Relaxed surfaces of AgMgInSe3 (Cm)

Miller indices refer to the conventional cell with roughly a = 14.3 Å, b = 4.3 Å, c = 6.1 Å, beta = 115.3°. A slab's termination, or an adsorbate's site, needn't be the most stable one. Unless it was free, the lattice is the bulk crystal's, which may come from another functional.

A (010) slab (4 Ag, 4 In, 4 Mg and 12 Se atoms), relaxed in r2SCAN+rVV10 with the first 12 atoms held:
24
Lattice="6.0423 0 0 -0.0596 12.7181 0 0 0 20.7455" pbc="T T F"
In 2.91 2.12 9.315
Se 1.414 4.23 9.315
Ag 2.968 6.379 9.315
Se 1.436 8.561 9.315
Mg 2.968 10.661 9.315
Se 1.473 12.702 9.315
Ag 6.019 0.02 11.43
Se 4.487 2.202 11.43
Mg 6.019 4.302 11.43
Se 4.524 6.343 11.43
In 5.902 8.479 11.43
Se 4.406 10.589 11.43
Se 4.358 6.344 6.942
Se 4.231 2.208 7.124
Se 4.239 10.571 7.103
Mg 5.518 4.253 7.7
In 5.43 8.463 7.712
Ag 5.448 0.048 7.859
Ag 2.397 6.407 12.887
In 2.439 2.103 13.034
Mg 2.467 10.612 13.045
Se 1.247 4.212 13.643
Se 1.18 8.567 13.621
Se 1.308 12.703 13.803

A (010) slab (4 Ag, 4 In, 4 Mg and 12 Se atoms), relaxed in r2SCAN+rVV10 with the first 12 atoms held:
24
Lattice="6.0423 0 0 -0.0596 12.7181 0 0 0 20.7455" pbc="T T F"
Se 4.358 6.344 5.692
Se 4.231 2.208 5.874
Se 4.239 10.571 5.853
Mg 5.518 4.253 6.45
In 5.43 8.463 6.462
Ag 5.448 0.048 6.609
In 2.91 2.12 8.065
Se 1.414 4.23 8.065
Ag 2.968 6.379 8.065
Se 1.436 8.561 8.065
Mg 2.968 10.661 8.065
Se 1.473 12.702 8.065
Se 4.581 6.356 10.131
Se 4.501 10.662 10.149
Se 4.522 2.113 10.187
Mg 0.01 4.299 10.269
In 5.987 8.492 10.314
Ag 0.34 0.003 10.411
Ag 2.495 6.361 11.646
In 2.509 2.073 11.809
Mg 2.61 10.634 11.819
Se 1.32 4.187 12.44
Se 1.344 8.565 12.433
Se 1.477 12.682 12.761

A (010) slab with CO added as an adsorbate (4 Ag, 1 C, 4 In, 4 Mg, 1 O and 12 Se atoms), relaxed in r2SCAN+rVV10 with the first 12 atoms held:
26
Lattice="6.0423 0 0 -0.0596 12.7181 0 0 0 20.7455" pbc="T T F"
Se 4.358 6.344 5.692
Se 4.231 2.208 5.874
Se 4.239 10.571 5.853
Mg 5.518 4.253 6.45
In 5.43 8.463 6.462
Ag 5.448 0.048 6.609
In 2.91 2.12 8.065
Se 1.414 4.23 8.065
Ag 2.968 6.379 8.065
Se 1.436 8.561 8.065
Mg 2.968 10.661 8.065
Se 1.473 12.702 8.065
Se 4.581 6.367 10.138
Se 4.503 10.654 10.134
Se 4.516 2.103 10.192
Mg -0.005 4.297 10.265
In 6 8.506 10.306
Ag 0.282 12.7 10.407
Ag 2.489 6.342 11.649
In 2.487 2.046 11.795
Mg 2.778 10.565 11.989
Se 1.309 4.165 12.437
Se 1.331 8.547 12.446
Se 1.489 12.638 12.749
C 4.23 10.467 13.823
O 4.84 10.494 14.765
